Relaxed point defects in ZnAlSAs (Pmn21)

Each is one defect in a periodic cell, named by the atoms that it adds and removes. Nearby atoms may have rearranged, and its site needn't be the most stable one. Unless it was free, the lattice is the bulk crystal's, which may come from another functional.

One S vacancy (Al12As12S11Zn12, charge +2), relaxed in r2SCAN+rVV10:
47
Lattice="0 7.7728 -5.5073 0 7.7728 5.5073 11.7661 0 0" pbc="T T T"
S 1.981 8.704 -4.059
S 5.881 8.705 -4.068
S 9.781 8.7 -4.059
Al 5.881 10.663 -2.863
Al 2.015 10.647 -2.797
Al 9.748 10.642 -2.795
Zn 5.882 6.799 -2.67
Zn 1.96 6.802 -2.645
Zn 9.805 6.799 -2.644
As 11.763 2.866 -1.474
As -0.001 10.577 -1.465
As 3.949 2.871 -1.419
As 7.811 2.867 -1.42
As 3.954 10.652 -1.416
As 7.807 10.653 -1.418
S 0 6.833 -1.329
S 3.916 6.849 -1.324
S 7.848 6.846 -1.324
Al 3.941 4.898 -0.101
Al 7.827 4.894 -0.103
Al 11.763 4.904 -0.112
Al 3.953 12.658 -0.089
Al 7.812 12.657 -0.089
Zn 3.957 8.764 0.045
Zn 7.807 8.762 0.042
Zn 3.947 1.017 0.081
Zn 7.814 1.014 0.08
Zn -0.001 8.702 0.072
Al -0.001 12.251 0.192
Zn 11.764 1.387 0.358
As 9.815 4.849 1.306
As 1.948 4.854 1.301
As 5.884 4.921 1.324
As 2.004 12.708 1.345
As 5.882 12.697 1.344
As 9.76 12.707 1.345
S 1.97 8.732 1.404
S 5.883 8.702 1.429
S 9.791 8.732 1.405
Zn 2.438 6.789 2.524
Zn 9.326 6.789 2.523
Al 5.881 10.654 2.648
Al 2.011 10.649 2.694
Al 9.75 10.649 2.694
Zn 5.882 6.796 2.819
S 3.96 6.858 4.217
S 7.805 6.855 4.216

One S vacancy (Al12As12S11Zn12, charge -2), relaxed in r2SCAN+rVV10:
47
Lattice="0 7.7728 -5.5073 0 7.7728 5.5073 11.7661 0 0" pbc="T T T"
S 1.951 8.647 -4.12
S 5.892 8.729 -4.055
S 9.773 8.757 -4.087
Al 1.951 10.569 -2.909
Zn 9.85 6.808 -2.754
Al 5.871 10.666 -2.801
Al 9.857 10.692 -2.838
Zn 1.991 6.792 -2.713
Zn 5.912 6.793 -2.668
As 3.94 2.844 -1.411
As 11.745 2.833 -1.4
As 7.938 2.963 -1.448
As 0.041 10.639 -1.416
As 3.894 10.632 -1.407
As 7.86 10.709 -1.44
S 0.013 6.821 -1.321
S 3.95 6.849 -1.298
S 7.891 6.858 -1.319
Al 0.276 12.899 -0.367
Al 3.916 4.886 -0.08
Al 7.887 12.748 -0.094
Zn 7.834 1.043 0.05
Al 0.01 4.874 -0.05
Al 7.919 4.948 -0.01
Zn 7.859 8.815 0.042
Al 3.947 12.656 -0.029
Zn 3.891 0.947 0.104
Zn 0.048 8.76 0.089
Zn 3.829 8.763 0.142
As 9.98 12.797 1.132
As 5.889 4.904 1.322
As 1.978 4.907 1.351
S 5.885 8.729 1.434
S 9.79 8.784 1.383
As 1.994 12.613 1.387
As 5.94 12.672 1.351
As 9.861 5.059 1.464
S 1.913 8.578 1.556
Al 9.896 10.775 2.553
Al 1.944 10.569 2.697
Al 5.921 10.661 2.713
Zn 5.799 6.786 2.825
Zn 9.958 7.001 3.099
Zn 1.617 6.323 3.365
S 3.913 6.8 4.222
S 7.711 6.899 4.175
Zn 11.061 8.304 4.815

One S vacancy (Al12As12S11Zn12, charge -1, atomic moments summing to 0.5 μB), relaxed in r2SCAN+rVV10:
47
Lattice="0 7.7728 -5.5073 0 7.7728 5.5073 11.7661 0 0" pbc="T T T"
S 1.908 8.65 -4.151
S 5.879 8.723 -4.07
S 9.8 8.726 -4.116
Al 1.942 10.555 -2.894
Al 5.873 10.647 -2.795
Al 9.847 10.662 -2.85
Zn 1.974 6.805 -2.715
Zn 5.904 6.793 -2.677
Zn 9.835 6.8 -2.739
As 11.744 2.821 -1.41
As 3.913 2.877 -1.418
As 7.921 2.957 -1.433
As 3.889 10.618 -1.407
As 0.027 10.664 -1.414
As 7.866 10.666 -1.427
S 0.006 6.82 -1.313
S 3.932 6.846 -1.307
S 7.879 6.851 -1.317
Al 0.185 12.92 -0.359
Al 3.914 4.905 -0.06
Al 3.943 12.66 -0.056
Al 7.88 12.718 -0.095
Al 7.895 4.947 -0.006
Al 11.763 4.868 -0.044
Zn 3.881 0.971 0.09
Zn 7.831 1.038 0.061
Zn 3.861 8.745 0.134
Zn 0.031 8.764 0.094
Zn 7.854 8.78 0.074
As 9.945 12.77 1.168
As 5.883 4.902 1.348
As 1.965 12.66 1.329
As 5.924 12.676 1.336
As 1.958 4.89 1.37
S 9.81 8.737 1.438
As 9.852 5.028 1.457
S 5.882 8.731 1.457
S 1.911 8.581 1.562
Al 9.871 10.748 2.577
Al 1.93 10.608 2.671
Al 5.907 10.679 2.718
Zn 5.846 6.797 2.833
Zn 9.99 6.943 3.086
Zn 1.689 6.551 3.171
S 3.909 6.819 4.208
S 7.798 6.89 4.184
Zn 11.31 8.29 4.944

One S vacancy (Al12As12S11Zn12, charge -3, atomic moments summing to 0.4 μB), loosely relaxed in r2SCAN+rVV10:
47
Lattice="0 7.7728 -5.5073 0 7.7728 5.5073 11.7661 0 0" pbc="T T T"
S 1.971 8.7 -4.091
S 5.899 8.749 -4.053
S 9.816 8.728 -4.102
Al 1.932 10.622 -2.878
Al 9.852 10.641 -2.864
Zn 9.836 6.814 -2.756
Al 5.875 10.681 -2.792
Zn 1.954 6.804 -2.73
Zn 5.898 6.81 -2.666
As 11.751 2.779 -1.376
As 3.891 2.879 -1.422
As 7.9 2.923 -1.441
As 0.014 10.65 -1.405
As 3.896 10.675 -1.405
As 7.865 10.706 -1.43
S 0.003 6.834 -1.316
S 3.927 6.852 -1.304
S 7.864 6.867 -1.314
Al 0.097 12.999 -0.508
Al -0.001 4.861 -0.069
Al 3.868 4.904 -0.056
Al 7.873 12.728 -0.05
Al 7.895 4.927 -0.047
Al 3.914 12.695 -0.026
Zn 3.894 0.986 0.105
Zn 7.898 1.025 0.078
Zn 3.837 8.785 0.11
Zn 7.893 8.817 0.07
Zn 11.757 8.769 0.099
As 9.938 12.735 1.207
As 5.879 4.907 1.31
As 1.894 12.676 1.293
As 1.941 4.975 1.396
As 9.825 4.996 1.414
S 5.879 8.736 1.435
S 9.79 8.721 1.444
As 5.899 12.67 1.368
S 1.936 8.656 1.504
Al 9.883 10.706 2.603
Al 1.898 10.648 2.656
Al 5.888 10.661 2.727
Zn 5.851 6.788 2.816
Zn 9.988 6.677 3.311
Zn 1.677 6.563 3.4
S 3.99 6.838 4.228
S 7.721 6.88 4.213
Zn 11.609 8.057 4.552

One As vacancy (Al12As11S12Zn12, charge +3), loosely relaxed in r2SCAN+rVV10:
47
Lattice="0 7.7728 -5.5073 0 7.7728 5.5073 11.7661 0 0" pbc="T T T"
S 1.94 8.677 -4.09
S 5.884 8.699 -4.062
S 9.823 8.674 -4.09
Al 2.389 10.659 -3.163
Al 9.377 10.656 -3.162
Al 5.881 10.634 -2.818
Zn 2.029 6.775 -2.657
Zn 5.888 6.774 -2.71
Zn 9.744 6.773 -2.656
As 0 2.889 -1.464
As 3.925 2.873 -1.417
As 7.84 2.872 -1.418
S 0.003 6.859 -1.362
As 3.906 10.633 -1.365
As 7.857 10.631 -1.369
S 3.948 6.826 -1.329
S 7.826 6.827 -1.329
Al 0.002 4.877 -0.135
Al 3.949 4.896 -0.086
Al 7.821 4.895 -0.087
Al 3.962 12.714 -0.108
Al 7.806 12.711 -0.109
Zn 3.97 0.979 0.05
Zn 7.797 0.976 0.048
Zn 11.763 1.058 0.04
Zn 3.961 8.692 0.059
Zn 7.806 8.692 0.058
Al 0.001 13.12 0.248
Zn 0 8.25 0.442
As 1.929 4.966 1.321
As 9.84 4.962 1.323
As 2.022 12.655 1.327
As 5.884 12.66 1.326
As 9.746 12.651 1.327
As 5.885 4.883 1.35
S 1.991 8.707 1.433
S 5.883 8.704 1.42
S 9.774 8.703 1.433
Al 1.975 10.645 2.694
Al 5.883 10.642 2.672
Al 9.792 10.641 2.695
Zn 5.884 6.792 2.786
Zn 2.033 6.804 2.872
Zn 9.736 6.8 2.873
S 0.001 6.891 4.15
S 3.953 6.863 4.176
S 7.814 6.859 4.174

One As vacancy (Al12As11S12Zn12, charge -3), loosely relaxed in r2SCAN+rVV10:
47
Lattice="0 7.7728 -5.5073 0 7.7728 5.5073 11.7661 0 0" pbc="T T T"
S 5.884 8.698 -4.072
S 1.943 8.767 -3.985
S 9.826 8.772 -3.977
Zn 1.883 6.719 -2.789
Zn 9.891 6.72 -2.79
Al 5.88 10.65 -2.838
Zn 5.891 6.794 -2.608
Al 1.694 10.706 -2.31
Al 10.073 10.724 -2.289
As 0.002 2.866 -1.403
As 3.889 2.88 -1.414
As 7.878 2.879 -1.412
As 3.971 10.639 -1.407
As 7.789 10.655 -1.405
S 0.008 6.776 -1.329
S 3.882 6.815 -1.307
S 7.895 6.816 -1.299
Zn 11.755 9.239 -1.08
Al 11.761 12.346 -0.664
Al 0.006 4.881 -0.023
Al 3.864 4.885 -0.022
Al 7.911 4.882 -0.02
Al 3.916 12.638 -0.038
Al 7.852 12.646 -0.034
Zn 3.83 0.99 0.109
Zn 7.939 0.994 0.116
Zn 11.764 0.987 0.135
Zn 3.89 8.768 0.105
Zn 7.872 8.778 0.105
As 1.839 12.607 1.188
As 9.924 12.604 1.195
As 5.887 4.913 1.331
S 1.937 8.729 1.377
S 9.827 8.725 1.378
As 5.885 12.691 1.391
As 1.936 4.815 1.452
As 9.841 4.81 1.454
S 5.879 8.696 1.48
Al 1.936 10.635 2.621
Al 9.833 10.632 2.624
Al 5.884 10.647 2.725
Zn 1.898 6.844 2.762
Zn 9.863 6.841 2.764
Zn 5.885 6.774 2.885
S 3.908 6.828 4.216
S 7.859 6.834 4.219
S 11.764 6.886 4.193

One As vacancy (Al12As11S12Zn12, charge -1), relaxed in r2SCAN+rVV10:
47
Lattice="0 7.7728 -5.5073 0 7.7728 5.5073 11.7661 0 0" pbc="T T T"
S 1.992 8.586 -4.119
S 5.91 8.689 -4.064
S 9.934 8.954 -3.832
Zn 1.842 6.571 -2.873
Al 5.952 10.646 -2.846
Zn 9.839 6.881 -2.684
Zn 5.825 6.778 -2.613
Al 1.872 10.325 -2.575
Al 10.068 11.036 -2.422
As 3.86 2.86 -1.439
As 7.848 2.89 -1.394
As 11.74 2.876 -1.418
As 4.013 10.569 -1.427
As 7.871 10.72 -1.383
S 3.799 6.728 -1.305
S 0.045 6.795 -1.334
S 7.83 6.877 -1.304
Zn 0.731 9.041 -0.711
Al 11.429 12.483 -0.442
Al 7.833 4.926 -0.067
Al 3.863 12.597 -0.103
Zn 3.939 0.951 0.038
Al 3.823 4.814 0.024
Al 11.76 4.884 -0.029
Al 7.78 12.728 -0.023
Zn 11.737 1.007 0.119
Zn 3.977 8.691 0.082
Zn 7.885 8.821 0.107
Zn 7.969 1.06 0.19
As 1.743 12.474 1.062
As 5.86 4.912 1.342
S 9.887 8.836 1.313
As 9.786 4.986 1.356
S 1.973 8.639 1.381
As 5.794 12.689 1.365
As 9.762 12.741 1.35
As 1.862 4.685 1.528
S 5.908 8.694 1.475
Al 1.898 10.589 2.611
Al 9.787 10.674 2.645
Zn 9.827 6.972 2.718
Al 5.866 10.653 2.71
Zn 1.881 6.728 2.82
Zn 5.917 6.78 2.88
S 3.9 6.792 4.173
S 7.876 6.913 4.24
S 11.697 6.88 4.188

One As vacancy (Al12As11S12Zn12, charge -2, atomic moments summing to 0.4 μB), loosely relaxed in r2SCAN+rVV10:
47
Lattice="0 7.7728 -5.5073 0 7.7728 5.5073 11.7661 0 0" pbc="T T T"
S 1.995 8.649 -4.091
S 5.916 8.688 -4.061
S 9.897 8.865 -3.889
Zn 1.869 6.632 -2.829
Al 5.95 10.642 -2.83
Zn 9.861 6.824 -2.7
Zn 5.871 6.775 -2.604
Al 1.846 10.455 -2.565
Al 10.197 10.84 -2.235
As 3.864 2.866 -1.442
As 7.856 2.879 -1.397
As 11.754 2.883 -1.411
As 4.002 10.592 -1.423
As 7.876 10.686 -1.389
S 0.038 6.8 -1.331
S 3.842 6.762 -1.315
S 7.867 6.836 -1.271
Zn 0.237 9.245 -0.947
Al 11.526 12.49 -0.474
Al 3.875 12.619 -0.094
Al 3.86 4.844 -0.006
Al 7.904 4.884 -0.013
Al 11.764 4.896 -0.026
Al 7.807 12.684 -0.025
Zn 3.926 0.961 0.051
Zn 11.739 1.01 0.124
Zn 3.892 8.722 0.091
Zn 7.866 8.804 0.114
Zn 7.977 1.026 0.166
As 1.78 12.535 1.112
As 5.887 4.902 1.34
S 1.879 8.7 1.313
As 9.805 12.701 1.322
S 9.843 8.775 1.362
As 5.82 12.687 1.369
As 1.912 4.763 1.474
As 9.847 4.845 1.454
S 5.87 8.692 1.468
Al 1.901 10.597 2.596
Al 9.801 10.651 2.646
Zn 9.83 6.887 2.74
Al 5.87 10.646 2.711
Zn 1.868 6.814 2.761
Zn 5.909 6.775 2.875
S 3.9 6.809 4.169
S 7.867 6.872 4.235
S 11.724 6.909 4.19

One As vacancy (Al12As11S12Zn12, charge -4, atomic moments summing to 0.4 μB), relaxed in r2SCAN+rVV10:
47
Lattice="0 7.7728 -5.5073 0 7.7728 5.5073 11.7661 0 0" pbc="T T T"
S 5.885 8.706 -4.074
S 1.938 8.746 -4.009
S 9.83 8.754 -4.002
Zn 1.882 6.733 -2.773
Zn 9.897 6.739 -2.767
Al 5.881 10.65 -2.785
Zn 5.886 6.784 -2.65
Al 1.492 10.711 -2.386
Al 10.271 10.725 -2.38
As 3.869 10.641 -1.476
As 7.892 10.661 -1.473
As 0.006 2.864 -1.397
As 3.902 2.877 -1.398
As 7.863 2.879 -1.404
S 0.011 6.836 -1.32
S 3.902 6.832 -1.318
S 7.868 6.834 -1.315
Zn 11.752 9.38 -0.8
Al 11.762 12.196 -0.591
Al 0.005 4.925 -0.06
Al 3.891 12.604 -0.055
Al 7.879 12.617 -0.052
Al 3.869 4.904 -0.032
Al 7.903 4.903 -0.034
Zn 11.764 0.947 0.109
Zn 3.834 0.975 0.117
Zn 7.934 0.985 0.12
Zn 3.88 8.806 0.08
Zn 7.884 8.817 0.077
As 1.847 12.615 1.225
As 9.918 12.62 1.233
As 5.887 4.9 1.331
As 1.939 4.836 1.405
As 9.834 4.84 1.402
S 1.979 8.712 1.433
S 9.788 8.717 1.433
As 5.885 12.666 1.352
S 5.883 8.708 1.459
Al 1.947 10.639 2.638
Al 9.826 10.642 2.643
Al 5.881 10.646 2.719
Zn 1.892 6.812 2.789
Zn 9.869 6.815 2.789
Zn 5.885 6.772 2.861
S 3.92 6.811 4.218
S 7.848 6.82 4.218
S 11.763 6.822 4.214

One Zn vacancy (Al12As12S12Zn11, charge -2), relaxed in r2SCAN+rVV10:
47
Lattice="0 7.7728 -5.5073 0 7.7728 5.5073 11.7661 0 0" pbc="T T T"
S 1.983 8.709 -4.08
S 5.883 8.723 -4.08
S 9.786 8.711 -4.082
Al 1.96 10.602 -2.872
Al 9.807 10.604 -2.873
Al 5.884 10.649 -2.813
Zn 1.96 6.841 -2.735
Zn 5.891 6.81 -2.68
Zn 9.815 6.842 -2.738
As 3.911 2.873 -1.441
As 7.855 2.874 -1.441
As 0 10.651 -1.435
As 3.912 10.67 -1.416
As 7.855 10.671 -1.416
As 11.764 2.685 -1.31
S 0.001 6.823 -1.329
S 3.931 6.839 -1.314
S 7.843 6.841 -1.311
Al 0 4.805 -0.161
Al 3.912 4.886 -0.078
Al 7.856 4.887 -0.077
Al 0.002 12.729 -0.138
Al 3.906 12.69 -0.067
Al 7.862 12.691 -0.066
Zn 0 8.756 0.048
Zn 3.871 1 0.102
Zn 7.896 1.001 0.103
Zn 3.901 8.772 0.069
Zn 7.866 8.774 0.07
As 1.948 4.892 1.314
As 5.884 4.893 1.328
As 9.819 4.895 1.315
As 1.945 12.673 1.332
As 5.884 12.694 1.33
As 9.825 12.673 1.33
S 1.958 8.711 1.43
S 5.883 8.712 1.433
S 9.809 8.712 1.429
Al 1.867 10.662 2.717
Al 5.883 10.664 2.681
Al 9.898 10.663 2.716
Zn 1.867 6.766 2.829
Zn 5.882 6.777 2.831
Zn 9.897 6.767 2.833
S 3.913 6.844 4.173
S 7.854 6.845 4.174
S 0.002 6.887 4.204

One Al vacancy (Al11As12S12Zn12, charge -3), relaxed in r2SCAN+rVV10:
47
Lattice="0 7.7728 -5.5073 0 7.7728 5.5073 11.7661 0 0" pbc="T T T"
S 1.966 8.726 -4.073
S 5.882 8.708 -4.058
S 9.799 8.729 -4.075
Al 1.951 10.752 -2.897
Al 9.816 10.756 -2.9
Al 5.882 10.665 -2.81
Zn 9.912 6.817 -2.651
Zn 1.845 6.814 -2.647
Zn 5.878 6.773 -2.642
As 3.9 2.884 -1.433
As 7.864 2.891 -1.433
As 3.904 10.638 -1.422
As 7.861 10.643 -1.423
As 11.764 10.666 -1.426
As -0.001 3.074 -1.309
S 3.913 6.818 -1.307
S 7.848 6.823 -1.31
S 11.761 6.831 -1.305
Al 0 12.679 -0.077
Al 3.904 12.659 -0.064
Al 7.86 12.662 -0.063
Zn 0.003 1.07 -0.04
Al 3.812 4.878 0.013
Al 7.954 4.885 0.013
Zn 11.761 8.71 -0.017
Zn 3.894 1.004 0.068
Zn 7.871 1.01 0.067
Zn 3.886 8.738 0.073
Zn 7.878 8.743 0.072
As 1.721 4.875 1.164
As 10.044 4.883 1.165
As 5.883 4.889 1.31
As 5.881 12.67 1.337
S 1.955 8.688 1.437
S 5.883 8.702 1.443
S 9.806 8.688 1.439
As 1.96 12.676 1.354
As 9.805 12.679 1.352
Zn 1.956 6.636 2.74
Zn 9.804 6.64 2.745
Al 1.851 10.617 2.72
Al 5.883 10.646 2.706
Al 9.914 10.621 2.72
Zn 5.882 6.752 2.83
S 0.001 6.835 4.187
S 3.923 6.828 4.197
S 7.84 6.832 4.198

One Al vacancy (Al11As12S12Zn12, charge -2, atomic moments summing to 0.5 μB), loosely relaxed in r2SCAN+rVV10:
47
Lattice="0 7.7728 -5.5073 0 7.7728 5.5073 11.7661 0 0" pbc="T T T"
S 1.957 8.686 -4.085
S 5.878 8.7 -4.077
S 9.808 8.703 -4.068
Al 1.92 10.659 -2.876
Al 9.808 10.709 -2.889
Al 5.882 10.653 -2.83
Zn 5.893 6.78 -2.656
Zn 1.836 6.8 -2.635
Zn 9.933 6.801 -2.629
As 3.92 2.862 -1.445
As 7.856 2.88 -1.43
As 7.849 10.648 -1.426
As 3.902 10.658 -1.441
As 11.746 10.655 -1.423
As 0.024 3.066 -1.267
S 0.008 6.812 -1.262
S 3.918 6.843 -1.327
S 7.858 6.837 -1.31
Al 3.863 4.884 -0.086
Al 3.898 12.667 -0.066
Al 7.863 12.666 -0.068
Al 11.764 12.67 -0.073
Zn 11.762 1.043 -0.025
Al 7.931 4.891 -0.038
Zn 11.755 8.709 -0.007
Zn 3.893 0.985 0.061
Zn 7.874 0.998 0.075
Zn 3.889 8.76 0.069
Zn 7.883 8.759 0.081
As 1.828 4.85 1.218
As 9.984 4.877 1.209
As 5.877 4.897 1.313
As 5.882 12.679 1.326
S 1.947 8.715 1.436
S 5.882 8.705 1.432
As 1.954 12.681 1.353
As 9.81 12.682 1.356
S 9.818 8.72 1.456
Zn 1.903 6.717 2.744
Al 1.872 10.644 2.729
Al 5.892 10.65 2.68
Al 9.907 10.656 2.746
Zn 9.804 6.689 2.752
Zn 5.878 6.769 2.827
S 3.895 6.819 4.165
S 7.837 6.834 4.19
S 11.753 6.829 4.185

One interstitial S atom (Al12As12S13Zn12, charge -2), loosely relaxed in r2SCAN+rVV10:
49
Lattice="0 7.7728 -5.5073 0 7.7728 5.5073 11.7661 0 0" pbc="T T T"
S 5.63 8.567 -4.101
S 2.043 8.754 -4.072
S 10.544 8.557 -3.617
Al 6.225 10.575 -3.03
Al 2.051 10.646 -2.757
Al 9.848 10.595 -2.83
Zn 1.98 6.836 -2.697
Zn 5.91 6.76 -2.617
Zn 9.833 6.725 -2.528
As 7.666 2.956 -1.795
As 3.888 2.902 -1.496
As 4.109 10.657 -1.513
As 11.687 2.892 -1.417
As 0.068 10.738 -1.373
S 3.916 6.846 -1.306
S 7.852 6.75 -1.257
As 7.921 10.689 -1.257
S 0.12 6.784 -1.213
Zn 7.35 1.02 -0.322
Al 3.899 12.685 -0.196
Al 3.938 4.897 -0.094
Al 0.032 12.734 -0.05
Zn 3.836 1.002 -0.009
Al 0.04 4.881 0.007
Zn 7.834 8.705 0.047
Zn 0.025 8.792 0.022
Zn 3.889 8.819 0.004
Al 7.85 12.717 -0.016
Zn 0.077 1.01 0.077
Al 7.918 4.593 0.05
S 8.187 2.483 1.149
As 5.803 12.796 1.238
As 2.018 4.849 1.346
As 5.864 4.931 1.309
As 1.998 12.724 1.321
As 9.838 12.75 1.346
As 9.919 5.016 1.434
S 5.831 8.682 1.368
S 9.835 8.738 1.395
S 1.96 8.751 1.423
Al 5.727 10.718 2.418
Al 9.765 10.682 2.592
Zn 1.947 6.793 2.737
Al 1.888 10.699 2.671
Zn 5.858 6.791 2.778
Zn 9.895 6.903 2.835
S 7.857 6.828 4.125
S 3.876 6.872 4.1
S 0.068 6.89 4.191

One interstitial S atom (Al12As12S13Zn12, charge -1, atomic moments summing to 0.6 μB), relaxed in r2SCAN+rVV10:
49
Lattice="0 7.7728 -5.5073 0 7.7728 5.5073 11.7661 0 0" pbc="T T T"
S 5.615 8.537 -4.043
S 10.148 8.516 -3.954
S 1.994 8.727 -4.044
Al 6.024 10.636 -3.009
Al 9.823 10.596 -2.97
Al 2.012 10.648 -2.776
Zn 2 6.788 -2.718
Zn 5.899 6.723 -2.61
Zn 9.914 6.724 -2.585
As 7.817 2.999 -1.651
As 4.04 10.657 -1.485
As 0.007 2.873 -1.4
As 3.922 2.892 -1.431
As 0.003 10.664 -1.449
As 7.899 10.676 -1.385
S 0.117 6.82 -1.279
S 3.91 6.842 -1.315
S 7.884 6.831 -1.309
Zn 7.518 0.852 -0.052
Al 3.917 4.924 -0.076
Al 0.032 12.668 -0.1
Al 3.935 12.664 -0.134
Al 7.879 12.68 -0.056
Zn 3.822 0.979 0.033
Al 0.056 4.908 -0.048
Al 7.879 4.861 0.026
Zn 0.04 8.785 0.035
Zn 3.93 8.798 0.021
Zn 7.869 8.757 0.036
Zn 0.097 0.968 0.095
S 7.942 2.711 1.09
As 1.997 4.86 1.345
As 5.816 5.035 1.337
As 1.992 12.673 1.307
As 5.878 12.711 1.289
As 9.854 12.694 1.329
As 9.934 5.044 1.378
S 1.986 8.726 1.418
S 5.886 8.728 1.39
S 9.844 8.732 1.401
Al 5.806 10.678 2.57
Al 9.873 10.659 2.621
Al 1.956 10.666 2.675
Zn 1.979 6.781 2.76
Zn 5.832 6.863 2.821
Zn 9.928 6.889 2.841
S 7.865 6.828 4.13
S 0.088 6.855 4.188
S 3.889 6.857 4.162

One interstitial As atom (Al12As13S12Zn12, charge +1), loosely relaxed in r2SCAN+rVV10:
49
Lattice="0 7.7728 -5.5073 0 7.7728 5.5073 11.7661 0 0" pbc="T T T"
S 5.811 8.807 -4.14
S 9.877 8.806 -4.142
S 1.961 8.739 -3.996
Zn 5.705 6.869 -2.865
Zn 9.986 6.868 -2.868
Al 1.963 10.686 -2.793
Al 5.894 10.563 -2.669
Al 9.793 10.562 -2.671
Zn 1.963 6.792 -2.638
S 7.847 7.191 -1.89
As 7.845 2.74 -1.566
As 3.933 2.925 -1.42
As 11.757 2.923 -1.422
As 0.034 10.643 -1.359
As 3.888 10.643 -1.353
S 3.937 6.86 -1.297
S 11.752 6.859 -1.3
As 7.843 10.554 -1.264
Al 7.837 5.067 -1.189
Al 3.938 4.922 -0.061
Al 11.747 4.92 -0.064
Al 7.845 12.678 -0.066
Al 0.038 12.678 -0.049
Al 3.886 12.679 -0.045
Zn 0.095 1.083 0.09
Zn 3.825 1.085 0.09
Zn 0.067 8.757 0.113
Zn 3.852 8.76 0.116
Zn 7.843 1.024 0.163
Zn 7.845 8.512 0.173
As 7.838 5.819 1.001
As 5.868 12.661 1.32
As 9.822 12.66 1.317
As 1.961 4.934 1.356
S 5.798 8.645 1.441
S 9.892 8.641 1.441
As 1.961 12.698 1.382
S 1.958 8.708 1.512
As 9.966 4.879 1.639
As 5.711 4.884 1.651
Al 5.83 10.601 2.603
Al 9.858 10.601 2.602
Al 1.963 10.687 2.702
Zn 1.962 6.794 2.877
Zn 5.77 6.881 3.023
Zn 9.922 6.872 3.016
S 0.079 6.896 4.309
S 3.84 6.898 4.313
S 7.846 6.887 4.268

One interstitial As atom (Al12As13S12Zn12, charge +3), loosely relaxed in r2SCAN+rVV10:
49
Lattice="0 7.7728 -5.5073 0 7.7728 5.5073 11.7661 0 0" pbc="T T T"
S 5.831 8.745 -4.079
S 9.853 8.734 -4.088
S 1.965 8.674 -4.048
Al 1.962 10.625 -2.855
Zn 5.792 6.814 -2.716
Zn 9.892 6.811 -2.72
Al 5.694 10.58 -2.658
Al 9.991 10.572 -2.67
Zn 1.956 6.794 -2.617
As 7.842 2.954 -1.459
S 7.843 7.062 -1.479
As 0.024 2.818 -1.427
As 3.893 2.823 -1.429
As 7.845 10.723 -1.396
S 3.933 6.837 -1.278
S 11.748 6.831 -1.275
As 0.112 10.644 -1.304
As 3.804 10.651 -1.296
Al 7.849 5.183 -0.353
Al 0.06 4.835 -0.151
Al 3.857 4.839 -0.152
Zn 7.841 0.916 0.032
Al 0.026 12.708 -0.03
Al 3.892 12.717 -0.027
Al 7.842 12.753 -0.014
Zn 0.061 0.947 0.061
Zn 3.865 0.954 0.06
Zn 0.026 8.712 0.13
Zn 3.896 8.714 0.132
Zn 7.846 8.779 0.118
As 7.832 3.266 1.345
As 9.794 4.945 1.335
As 5.894 4.953 1.327
As 5.871 12.692 1.344
As 9.814 12.686 1.342
As 1.955 4.897 1.358
S 5.901 8.718 1.431
S 9.792 8.714 1.431
As 1.958 12.714 1.387
S 1.96 8.673 1.466
Al 1.958 10.645 2.644
Al 5.813 10.667 2.668
Al 9.871 10.662 2.669
Zn 1.964 6.784 2.848
Zn 5.893 6.86 2.877
Zn 9.798 6.854 2.878
S 3.935 6.828 4.173
S 11.758 6.823 4.174
S 7.845 6.859 4.178

One interstitial As atom (Al12As13S12Zn12, charge -1), loosely relaxed in r2SCAN+rVV10:
49
Lattice="0 7.7728 -5.5073 0 7.7728 5.5073 11.7661 0 0" pbc="T T T"
S 9.74 8.63 -4.09
S 1.899 8.669 -4.082
S 5.793 8.675 -4.076
Al 9.754 10.6 -2.913
Al 1.935 10.673 -2.936
Al 5.819 10.671 -2.92
Zn 1.94 6.709 -2.764
Zn 5.815 6.702 -2.778
Zn 9.765 6.687 -2.75
As 11.748 10.676 -1.566
S 7.761 6.746 -1.451
As 3.88 10.628 -1.508
As 7.773 10.647 -1.535
As 3.845 2.857 -1.37
S 3.891 6.827 -1.394
S 11.759 6.752 -1.432
As 7.766 2.935 -1.295
As 11.726 2.9 -1.323
Zn 0.398 8.739 -0.288
Zn 7.672 8.7 -0.2
Al 3.879 4.924 -0.107
Al 3.845 12.596 -0.105
Al 11.701 12.579 -0.056
Al 7.763 4.945 -0.011
Al 11.73 4.924 -0.023
Zn 4.047 8.757 -0.019
Al 7.745 12.519 0.007
Zn 11.704 0.946 0.061
Zn 3.847 0.951 0.08
Zn 7.756 0.979 0.085
As 1.947 4.967 1.319
As 5.793 4.974 1.347
As 5.766 12.535 1.344
As 9.743 12.525 1.346
As 1.907 12.568 1.316
As 9.751 4.902 1.355
S 2.245 8.701 1.399
S 5.823 8.679 1.472
S 11.141 8.7 1.651
As 8.925 8.538 1.754
Al 1.893 10.571 2.695
Zn 1.829 6.838 2.811
Al 9.748 10.54 2.761
Al 5.827 10.586 2.765
Zn 5.777 6.784 2.907
Zn 9.587 6.614 3.029
S 3.806 6.802 4.229
S 11.672 6.756 4.256
S 7.64 6.716 4.392
